Relaxed point defects in ZnInGeAs3 (Cm)

Each is one defect in a periodic cell, named by the atoms that it adds and removes. Nearby atoms may have rearranged, and its site needn't be the most stable one. Unless it was free, the lattice is the bulk crystal's, which may come from another functional.

One In vacancy (As24Ge8In7Zn8, charge -1), loosely relaxed in r2SCAN+rVV10:
47
Lattice="2.4732 8.1638 -5.2507 2.4732 -8.1638 -5.2507 -11.0573 0 -5.2352" pbc="T T T"
As -2.957 -1.938 -12.665
As -2.959 1.933 -12.673
Ge -5.421 -1.966 -12.409
Ge -5.423 1.971 -12.406
As -6.094 -4.034 -11.231
As -6.112 4.043 -11.226
As -6.19 0.002 -11.132
Zn -8.44 -3.953 -10.506
Zn -1.763 -2.023 -10.487
Zn 4.608 0.002 -10.476
Zn -1.774 2.023 -10.493
Zn -8.464 3.964 -10.513
As -8.951 -6.063 -9.337
As -2.318 -4.075 -9.32
As -2.31 -0.001 -9.289
As -2.325 4.079 -9.327
As -8.96 6.071 -9.337
As -9.019 -2.024 -9.201
As -9.019 2.03 -9.211
In -4.919 -4.043 -8.875
In 1.977 2.061 -8.851
In -4.927 4.046 -8.874
In 1.966 -2.067 -8.841
In -4.895 -0.002 -8.784
As -5.68 -2.052 -7.363
As 1.255 0 -7.39
As -5.676 2.045 -7.365
As 1.228 4.069 -7.355
As 1.232 -4.079 -7.342
Ge -1.2 -4.051 -7.182
Ge -1.173 0.003 -7.168
Ge -1.203 4.047 -7.193
Ge -8.126 -1.78 -6.894
Ge -8.131 1.783 -6.905
As -1.869 -6.102 -5.875
As -1.936 -2.012 -5.878
As -1.944 2.019 -5.879
As -1.863 6.098 -5.879
Zn -4.378 -2.023 -5.308
Zn -4.381 2.027 -5.307
Zn 2.438 -0.001 -5.22
As -4.974 0.002 -4
As -7.473 -0.006 -3.684
In -0.531 -2.076 -3.628
In -0.532 2.078 -3.63
As -1.311 0 -2.217
Ge -3.72 -0.002 -1.901

One In vacancy (As24Ge8In7Zn8, atomic moments summing to 0.5 μB), loosely relaxed in r2SCAN+rVV10:
47
Lattice="2.4732 8.1638 -5.2507 2.4732 -8.1638 -5.2507 -11.0573 0 -5.2352" pbc="T T T"
As -3.015 -1.833 -12.751
As -3.055 1.84 -12.665
Ge -5.468 -1.977 -12.392
Ge -5.487 2.005 -12.396
As -6.16 -4.045 -11.091
As -6.275 0.02 -11.123
As -6.177 4.045 -11.103
Zn -1.74 -1.996 -10.574
Zn -8.563 -4.065 -10.494
Zn -1.748 2.015 -10.543
Zn -8.572 4.049 -10.453
Zn 4.917 -0.003 -10.443
As -9.07 -6.099 -9.28
As -2.34 -3.997 -9.259
As -9.061 -2.043 -9.258
As -2.302 0 -9.294
As -9.069 6.103 -9.265
As -9.048 2.025 -9.198
As -2.312 4.007 -9.243
In 1.877 -2.012 -8.879
In -4.878 0.005 -8.875
In 1.863 2.027 -8.907
In -4.912 -4.153 -8.766
In -4.882 4.131 -8.814
As 1.218 -4.037 -7.365
As 1.195 0.011 -7.364
As -5.572 -2.026 -7.347
As -5.565 2.032 -7.341
As 1.225 4.025 -7.342
Ge -1.196 -4.077 -7.118
Ge -7.986 -2.063 -7.092
Ge -1.216 -0.006 -7.145
Ge -1.186 4.1 -7.101
Ge -7.973 2.036 -7.035
As -1.879 -6.185 -5.98
As -1.863 6.201 -5.952
As -1.863 -2.016 -5.806
As -1.843 2.019 -5.811
As -8.652 -0.032 -5.719
Zn -4.236 -2.29 -5.367
Zn -4.198 2.335 -5.393
Zn 2.408 0.007 -5.228
As -7.093 -0.026 -3.753
In -0.556 -2.022 -3.474
In -0.557 2.003 -3.474
Ge -3.786 -0.006 -2.335
As -1.306 -0.008 -2.04

One In vacancy (As24Ge8In7Zn8, charge +1), loosely relaxed in r2SCAN+rVV10:
47
Lattice="2.4732 8.1638 -5.2507 2.4732 -8.1638 -5.2507 -11.0573 0 -5.2352" pbc="T T T"
As -3.081 -1.899 -12.677
As -3.077 1.887 -12.685
Ge -5.527 -1.997 -12.428
Ge -5.52 1.992 -12.432
As -6.185 -4.027 -11.11
As -6.234 0.003 -11.117
As -6.176 4.023 -11.106
Zn -8.588 -4.023 -10.469
Zn -1.734 -2.012 -10.536
Zn 4.852 0.004 -10.468
Zn -1.736 2.02 -10.541
Zn -8.582 4.027 -10.467
As -9.09 -6.087 -9.307
As -2.314 -4.032 -9.257
As -2.278 0.004 -9.293
As -2.315 4.031 -9.253
As -9.085 6.093 -9.308
As -9.042 -2.012 -9.191
As -9.038 2.013 -9.196
In 1.85 -2.02 -8.915
In -4.845 0 -8.861
In 1.851 2.019 -8.901
In -4.889 -4.114 -8.821
In -4.887 4.107 -8.813
As 1.231 -4.027 -7.364
As 1.228 -0.007 -7.36
As 1.231 4.03 -7.357
As -5.551 -2.027 -7.341
As -5.553 2.018 -7.331
Ge -1.175 -4.082 -7.114
Ge -1.181 0.008 -7.148
Ge -1.174 4.096 -7.114
Ge -7.956 -2.051 -7.038
Ge -7.958 2.046 -7.041
As -1.876 -6.181 -5.979
As -1.883 6.193 -5.991
As -1.798 -2.012 -5.817
As -1.805 2.027 -5.814
As -8.711 0 -5.7
Zn -4.147 -2.335 -5.422
Zn -4.153 2.32 -5.408
Zn 2.445 -0.002 -5.217
As -7.262 -0.01 -3.604
In -0.545 -2.007 -3.458
In -0.543 2.013 -3.463
Ge -3.813 0.013 -2.353
As -1.341 0.004 -2.06

One In vacancy (As24Ge8In7Zn8, charge +1), loosely relaxed in HSE06:
47
Lattice="2.4732 8.1638 -5.2507 2.4732 -8.1638 -5.2507 -11.0573 0 -5.2352" pbc="T T T"
As -3.092 -1.893 -12.698
As -3.085 1.881 -12.704
Ge -5.522 -1.99 -12.43
Ge -5.514 1.988 -12.434
As -6.163 -4.026 -11.116
As -6.211 0.004 -11.112
As -6.155 4.024 -11.113
Zn -8.582 -4.032 -10.468
Zn -1.741 -2.018 -10.534
Zn 4.871 0.003 -10.469
Zn -1.742 2.024 -10.537
Zn -8.577 4.036 -10.466
As -9.098 -6.094 -9.29
As -2.283 0.002 -9.285
As -9.095 6.098 -9.293
As -2.322 -4.041 -9.237
As -9.046 -2.013 -9.185
As -9.042 2.013 -9.189
As -2.322 4.038 -9.231
In 1.846 -2.026 -8.907
In -4.841 0 -8.853
In 1.847 2.025 -8.894
In -4.891 -4.122 -8.822
In -4.889 4.115 -8.815
As 1.222 -4.035 -7.37
As -5.562 -2.033 -7.363
As 1.217 -0.007 -7.378
As -5.563 2.024 -7.354
As 1.221 4.038 -7.364
Ge -1.181 0.005 -7.153
Ge -1.177 -4.093 -7.106
Ge -1.176 4.108 -7.104
Ge -7.956 -2.049 -7.043
Ge -7.958 2.044 -7.044
As -1.86 -6.19 -5.971
As -1.867 6.205 -5.981
As -1.788 -2.015 -5.822
As -1.792 2.027 -5.821
As -8.678 0 -5.691
Zn -4.157 -2.332 -5.421
Zn -4.16 2.319 -5.412
Zn 2.452 -0.001 -5.228
As -7.277 -0.01 -3.6
In -0.552 -2.001 -3.46
In -0.548 2.007 -3.464
Ge -3.813 0.014 -2.357
As -1.352 0.004 -2.056

One In vacancy (As24Ge8In7Zn8, atomic moments summing to 0.5 μB), loosely relaxed in HSE06:
47
Lattice="2.4732 8.1638 -5.2507 2.4732 -8.1638 -5.2507 -11.0573 0 -5.2352" pbc="T T T"
Zn -6.137 0.019 -15.676
As -3.04 -1.872 -12.742
As -3.067 1.775 -12.721
Ge -5.481 -1.957 -12.411
Ge -5.449 2.045 -12.382
As -6.126 -4.02 -11.103
As -6.227 0.035 -11.121
As -6.19 4.08 -11.099
Zn -1.783 2.042 -10.581
Zn -8.558 -4.057 -10.478
Zn -1.757 -1.994 -10.542
Zn -8.591 4.07 -10.443
As -2.298 0.024 -9.284
As -9.102 6.123 -9.255
As -9.07 -6.087 -9.244
As -2.352 -4.018 -9.231
As -9.068 -2.029 -9.235
As -9.054 2.026 -9.187
As -2.327 4.034 -9.233
In 1.845 -2.017 -8.869
In -4.866 -0.022 -8.864
In 1.868 2.042 -8.893
In -4.921 -4.206 -8.756
In -4.898 4.12 -8.816
As 1.206 -4.04 -7.359
As -5.583 -2.057 -7.378
As 1.194 0.018 -7.371
As -5.567 2.011 -7.364
As 1.21 4.045 -7.35
Ge -1.198 -4.089 -7.104
Ge -7.983 -2.048 -7.09
Ge -1.206 0.005 -7.147
Ge -1.192 4.111 -7.105
Ge -7.962 2.042 -7.038
As -1.868 -6.182 -5.958
As -1.863 6.198 -5.95
As -1.847 -2.007 -5.817
As -1.817 2.03 -5.82
As -8.624 -0.041 -5.71
Zn -4.248 -2.262 -5.375
Zn -4.187 2.346 -5.414
Zn 2.445 0.008 -5.233
As -7.029 -0.226 -3.837
In -0.565 -2.004 -3.475
In -0.563 2.007 -3.469
Ge -3.792 0.004 -2.314
As -1.322 0.002 -2.034

One In vacancy (As24Ge8In7Zn8, charge -1), relaxed in HSE06:
47
Lattice="2.4732 8.1638 -5.2507 2.4732 -8.1638 -5.2507 -11.0573 0 -5.2352" pbc="T T T"
As -2.969 -1.926 -12.689
As -2.971 1.92 -12.692
Ge -5.42 -1.967 -12.404
Ge -5.421 1.973 -12.401
As -6.074 -4.037 -11.239
As -6.095 4.044 -11.234
As -6.168 0.003 -11.131
Zn -8.439 -3.956 -10.513
Zn -1.775 -2.023 -10.492
Zn 4.609 0.002 -10.475
Zn -1.781 2.023 -10.497
Zn -8.464 3.968 -10.519
As -8.96 -6.061 -9.318
As -2.321 -4.082 -9.309
As -2.323 -0.001 -9.278
As -2.326 4.084 -9.316
As -8.968 6.069 -9.319
As -9.009 -2.031 -9.182
As -9.01 2.036 -9.193
In -4.917 -4.05 -8.878
In -4.923 4.051 -8.879
In 1.963 -2.067 -8.837
In -4.907 -0.004 -8.771
In 1.973 2.063 -8.845
As 1.225 -4.088 -7.361
As -5.696 -2.066 -7.376
As 1.248 0 -7.402
As -5.691 2.057 -7.378
As 1.221 4.08 -7.374
Ge -1.197 -4.051 -7.184
Ge -1.172 0.002 -7.174
Ge -1.201 4.05 -7.193
Ge -8.127 -1.785 -6.879
Ge -8.13 1.787 -6.89
As -1.855 -6.1 -5.875
As -1.917 -2.011 -5.882
As -1.924 2.019 -5.883
As -1.852 6.098 -5.877
Zn -4.378 -2.019 -5.311
Zn -4.381 2.022 -5.309
Zn 2.444 -0.001 -5.216
As -4.99 0 -3.974
As -7.472 -0.005 -3.687
In -0.523 -2.069 -3.632
In -0.524 2.072 -3.632
As -1.321 0 -2.228
Ge -3.721 -0.002 -1.896

One In vacancy (As24Ge8In7Zn8, charge -3), relaxed in HSE06:
47
Lattice="2.4732 8.1638 -5.2507 2.4732 -8.1638 -5.2507 -11.0573 0 -5.2352" pbc="T T T"
As -3.055 -1.658 -12.83
As -3.046 1.649 -12.825
Ge -5.375 -2.063 -12.369
Ge -5.368 2.062 -12.369
As -6.145 -4.106 -11.1
As -6.173 0.001 -11.134
As -6.145 4.116 -11.104
Zn -1.926 -2.037 -10.66
Zn -1.916 2.054 -10.657
Zn -8.55 -4.105 -10.48
Zn -8.572 0.002 -10.49
Zn -8.548 4.109 -10.481
As -2.326 -4.073 -9.323
As -9.067 -2.051 -9.265
As -2.302 0.008 -9.319
As -9.066 2.055 -9.263
As -2.333 4.085 -9.324
As -9.038 -6.146 -9.233
As -9.035 6.151 -9.236
In 1.908 -2.043 -8.883
In 1.905 2.047 -8.879
In -4.886 -0.002 -8.82
In -4.904 -4.255 -8.729
In -4.911 4.251 -8.73
As 1.202 -4.072 -7.381
As -5.562 -2.09 -7.383
As 1.201 -0.001 -7.395
As -5.56 2.084 -7.383
As 1.196 4.072 -7.38
Ge -1.222 -4.067 -7.183
Ge -1.215 0.003 -7.175
Ge -1.227 4.078 -7.185
Ge -7.979 -1.961 -7.099
Ge -7.978 1.965 -7.096
As -1.904 -6.126 -5.913
As -1.934 -2.02 -5.879
As -1.931 2.032 -5.882
As -1.909 6.14 -5.913
As -8.368 0.002 -5.619
Zn -4.372 -1.905 -5.178
Zn -10.812 0.006 -5.22
Zn -4.366 1.922 -5.182
As -5.132 0.012 -3.902
In -0.589 -2.018 -3.584
In -0.59 2.019 -3.585
As -1.224 -0.001 -2.055
Ge -3.674 0.004 -2.023

One In vacancy (As24Ge8In7Zn8, charge -2, atomic moments summing to 0.6 μB), relaxed in HSE06:
47
Lattice="2.4732 8.1638 -5.2507 2.4732 -8.1638 -5.2507 -11.0573 0 -5.2352" pbc="T T T"
As -3.066 -1.64 -12.72
As -3.044 1.609 -12.749
Ge -5.429 -2.03 -12.361
Ge -5.403 2.012 -12.377
As -6.156 -4.104 -11.11
As -6.201 0.003 -11.095
As -6.151 4.098 -11.131
Zn -1.863 -2.001 -10.568
Zn -1.878 2.056 -10.602
Zn -8.564 -4.095 -10.481
Zn -8.557 4.092 -10.481
As -9.033 -6.152 -9.253
As -2.326 -4.083 -9.326
As -9.083 -2.046 -9.277
As -2.301 0.031 -9.278
As -9.084 2.05 -9.267
As -2.328 4.12 -9.326
As -9.031 6.15 -9.256
In 1.907 -2.04 -8.882
In 1.91 2.055 -8.875
In -4.895 -4.294 -8.768
In -4.881 0.005 -8.788
In -4.906 4.299 -8.784
As 1.199 -4.062 -7.38
As -5.56 -2.125 -7.389
As 1.202 0.006 -7.408
As -5.565 2.132 -7.391
As 1.199 4.079 -7.382
Ge -1.224 -4.046 -7.176
Ge -1.222 4.09 -7.182
Ge -7.979 -1.982 -7.129
Ge -1.209 0.019 -7.149
Ge -7.981 1.974 -7.116
As -1.893 -6.11 -5.916
As -1.94 -2.005 -5.873
As -1.932 2.049 -5.879
As -1.889 6.158 -5.923
As -8.362 -0.011 -5.659
Zn 2.451 0.006 -5.259
Zn -4.383 -1.878 -5.189
Zn -10.816 0.003 -5.243
Zn -4.362 1.926 -5.205
As -5.179 0.037 -3.905
In -0.6 -2.011 -3.582
In -0.605 2.031 -3.581
As -1.232 0.008 -2.061
Ge -3.681 0.027 -2.041
